Relaxed surfaces of Hf5OsSb2 (I4/mcm)

Miller indices refer to the conventional cell with roughly a = 10.9 Å, c = 5.5 Å. A slab's termination, or an adsorbate's site, needn't be the most stable one. Unless it was free, the lattice is the bulk crystal's, which may come from another functional.

A (100) slab (20 Hf, 4 Os and 8 Sb atoms), relaxed in RPBE:
32
Lattice="5.7714 0 0 0 11.0227 0 0 0 25.0507" pbc="T T F"
Hf 0 0.845 7.734
Hf 2.886 10.177 7.734
Sb 0 3.738 7.873
Sb 2.886 7.285 7.873
Hf 2.886 2.258 8.941
Hf 0 8.765 8.941
Os 1.443 0 9.729
Os 4.329 0 9.729
Hf 1.443 5.511 9.801
Hf 4.329 5.511 9.801
Hf 0 2.329 10.604
Hf 2.886 8.693 10.604
Sb 2.886 3.678 11.557
Sb 0 7.345 11.557
Hf 2.886 0.772 12.096
Hf 0 10.251 12.096
Hf 0 4.739 12.954
Hf 2.886 6.283 12.954
Sb 0 1.834 13.494
Sb 2.886 9.189 13.494
Hf 2.886 3.182 14.447
Hf 0 7.841 14.447
Hf 1.443 0 15.25
Hf 4.329 0 15.25
Os 1.443 5.511 15.321
Os 4.329 5.511 15.321
Hf 0 3.253 16.11
Hf 2.886 7.769 16.11
Sb 2.886 1.774 17.178
Sb 0 9.249 17.178
Hf 2.886 4.666 17.316
Hf 0 6.357 17.316

A (100) slab with O added as an adsorbate (40 Hf, 1 O, 8 Os and 16 Sb atoms), relaxed in RPBE with the first 32 atoms held:
65
Lattice="-11.5428 0 0 -5.7714 -11.0227 0 0 0 25.0507" pbc="T T F"
Hf -11.543 -10.177 6.484
Hf -5.771 -10.177 6.484
Hf -8.657 -0.845 6.484
Hf -2.886 -0.845 6.484
Sb -11.543 -7.285 6.623
Sb -5.771 -7.285 6.623
Sb -8.657 -3.738 6.623
Sb -2.886 -3.738 6.623
Hf -14.429 -8.765 7.691
Hf -8.657 -8.765 7.691
Hf -11.543 -2.258 7.691
Hf -5.771 -2.258 7.691
Os -10.1 0 8.479
Os -7.214 0 8.479
Os -4.329 0 8.479
Os -1.443 0 8.479
Hf -12.986 -5.511 8.551
Hf -10.1 -5.511 8.551
Hf -7.214 -5.511 8.551
Hf -4.329 -5.511 8.551
Hf -11.543 -8.693 9.354
Hf -5.771 -8.693 9.354
Hf -8.657 -2.329 9.354
Hf -2.886 -2.329 9.354
Sb -14.429 -7.345 10.307
Sb -8.657 -7.345 10.307
Sb -11.543 -3.678 10.307
Sb -5.771 -3.678 10.307
Hf -14.429 -10.251 10.846
Hf -8.657 -10.251 10.846
Hf -11.543 -0.772 10.846
Hf -5.771 -0.772 10.846
Hf -11.53 -6.305 11.671
Hf -5.763 -6.273 11.718
Hf -8.634 -4.719 11.687
Hf -2.869 -4.733 11.706
Sb -5.716 -9.184 12.247
Sb -2.905 -1.829 12.246
Sb -11.565 -9.204 12.25
Sb -8.647 -1.839 12.29
Hf -14.416 -7.843 13.211
Hf -8.617 -7.8 13.205
Hf -11.477 -3.2 13.217
Hf -5.798 -3.174 13.211
Os -10.115 -5.565 13.857
Hf -10.103 -11.008 14.017
Hf -7.232 -10.984 13.963
Os -12.966 -5.497 14.027
Hf -10.101 -0.006 14.045
Hf -7.208 -0.009 14.041
Os -4.304 -5.553 14.059
Os -7.195 -5.481 14.09
Hf -5.769 -7.769 14.864
Hf -11.497 -7.728 14.862
Hf -2.823 -3.262 14.852
Hf -8.673 -3.266 15.015
Sb -14.409 -9.234 15.946
Sb -8.667 -9.17 15.909
Sb -11.716 -1.717 15.911
Hf -5.653 -4.662 16.044
Sb -5.722 -1.775 15.954
Hf -14.341 -6.332 16.06
Hf -8.69 -6.226 16.117
Hf -11.4 -4.628 16.078
O -9.385 -4.388 16.768

A (100) slab with O added as an adsorbate (40 Hf, 1 O, 8 Os and 16 Sb atoms), relaxed in RPBE with the first 32 atoms held:
65
Lattice="-11.5428 0 0 -5.7714 -11.0227 0 0 0 25.0507" pbc="T T F"
Hf -11.543 -10.177 6.484
Hf -5.771 -10.177 6.484
Hf -8.657 -0.845 6.484
Hf -2.886 -0.845 6.484
Sb -11.543 -7.285 6.623
Sb -5.771 -7.285 6.623
Sb -8.657 -3.738 6.623
Sb -2.886 -3.738 6.623
Hf -14.429 -8.765 7.691
Hf -8.657 -8.765 7.691
Hf -11.543 -2.258 7.691
Hf -5.771 -2.258 7.691
Os -10.1 0 8.479
Os -7.214 0 8.479
Os -4.329 0 8.479
Os -1.443 0 8.479
Hf -12.986 -5.511 8.551
Hf -10.1 -5.511 8.551
Hf -7.214 -5.511 8.551
Hf -4.329 -5.511 8.551
Hf -11.543 -8.693 9.354
Hf -5.771 -8.693 9.354
Hf -8.657 -2.329 9.354
Hf -2.886 -2.329 9.354
Sb -14.429 -7.345 10.307
Sb -8.657 -7.345 10.307
Sb -11.543 -3.678 10.307
Sb -5.771 -3.678 10.307
Hf -14.429 -10.251 10.846
Hf -8.657 -10.251 10.846
Hf -11.543 -0.772 10.846
Hf -5.771 -0.772 10.846
Hf -11.557 -6.279 11.729
Hf -5.774 -6.294 11.706
Hf -8.645 -4.744 11.728
Hf -2.884 -4.728 11.706
Sb -5.748 -9.2 12.229
Sb -2.898 -1.822 12.229
Sb -11.536 -9.187 12.251
Sb -8.66 -1.836 12.251
Hf -14.437 -7.785 13.216
Hf -8.672 -7.833 13.201
Hf -11.533 -3.189 13.202
Hf -5.765 -3.238 13.216
Hf -10.091 -11.017 14.014
Hf -7.21 -11.021 13.982
Os -4.332 -5.512 14.03
Hf -10.101 -0.006 14.016
Hf -7.211 -0.002 13.998
Os -12.993 -5.495 14.093
Os -10.103 -5.511 14.089
Os -7.213 -5.526 14.091
Hf -5.813 -7.786 14.79
Hf -2.848 -3.233 14.791
Hf -11.587 -7.751 14.856
Hf -8.616 -3.271 14.856
Sb -8.619 -9.253 15.932
Sb -14.408 -9.238 15.913
Sb -11.574 -1.769 15.933
Sb -5.777 -1.787 15.912
Hf -8.67 -6.365 16.071
Hf -11.533 -4.658 16.071
Hf -14.548 -6.331 16.243
Hf -5.656 -4.694 16.244
O -4.324 -5.503 17.472
